Relaxed surfaces of Lu2Se4CuLi (Pm)

Miller indices refer to the conventional cell with roughly a = 6.9 Å, b = 4.0 Å, c = 6.5 Å, beta = 90.2°. A slab's termination, or an adsorbate's site, needn't be the most stable one. Unless it was free, the lattice is the bulk crystal's, which may come from another functional.

A (001) slab (4 Cu, 4 Li, 8 Lu and 16 Se atoms), relaxed in r2SCAN+rVV10 with the first 10 atoms held:
32
Lattice="6.922 0 0 0 8.0079 0 0 0 28.3303" pbc="T T F"
Se 4.638 0 11.901
Se 4.638 4.004 11.901
Li 1.254 2.002 14.165
Li 1.254 6.006 14.165
Cu 4.67 0 14.344
Cu 4.67 4.004 14.344
Se 2.381 0 15.241
Se 5.817 2.002 15.183
Se 2.381 4.004 15.241
Se 5.817 6.006 15.183
Li 1.293 6.006 7.627
Cu 4.614 0.006 8.446
Cu 4.614 3.998 8.446
Se 5.841 6.006 8.521
Se 5.842 2.002 8.573
Se 2.289 0.008 8.653
Se 2.289 3.996 8.653
Lu 0.006 0.025 10.37
Lu 3.487 2.002 10.383
Lu 0.006 3.979 10.37
Lu 3.448 6.006 10.418
Se 1.167 2.002 11.775
Se 1.124 6.006 11.769
Lu 3.55 2.002 16.769
Lu 0.056 4.014 17.008
Lu 3.52 6.006 16.99
Lu 0.056 7.998 17.008
Se 4.646 0.057 18.434
Se 1.281 2.002 18.414
Se 4.646 3.947 18.434
Se 1.206 6.006 18.42
Li 3.504 2.002 19.753

A (001) slab (2 Cu, 2 Li, 4 Lu and 8 Se atoms), relaxed in r2SCAN+rVV10 with the first 5 atoms held:
16
Lattice="4.004 0 0 0 6.922 0 0 0 28.1514" pbc="T T F"
Se 0 4.638 11.722
Li 2.002 1.254 13.986
Cu 0 4.67 14.165
Se 2.002 5.817 15.004
Se 0 2.381 15.062
Cu 0 4.6 8.252
Se 2.002 5.817 8.435
Se 0 2.287 8.538
Lu 0 0.032 10.143
Lu 2.002 3.421 10.158
Se 2.002 1.123 11.649
Lu 2.002 3.542 16.543
Lu 0 0.057 16.784
Se 2.002 1.271 18.252
Se 0 4.621 18.3
Li 2.002 3.488 19.476

A (101) slab (3 Cu, 3 Li, 6 Lu and 12 Se atoms), relaxed in r2SCAN+rVV10 with the first 8 atoms held:
24
Lattice="4.004 0 0 0 9.5499 0 0 0 27.8907" pbc="T T F"
Se 2.002 7.052 12.364
Cu 0 5.642 12.539
Lu 0 9.053 12.846
Se 2.002 1.329 13.063
Li 2.002 3.031 14.75
Se 0 4.589 14.762
Lu 2.002 6.581 15.177
Se 0 8.453 15.527
Se 2.002 2.58 7.564
Se 2.002 6.366 7.873
Cu 0 1.533 8.227
Lu 0 4.651 8.188
Li 2.002 7.869 9.786
Se 0 0.009 10.033
Lu 2.002 2.054 10.441
Se 0 3.948 10.81
Se 2.002 1.976 17.025
Cu 0 0.472 17.395
Lu 0 4.021 17.601
Se 2.002 5.846 17.829
Li 2.002 7.68 19.409
Lu 2.002 1.566 19.678
Se 0 9.155 19.668
Se 0 3.336 20.236
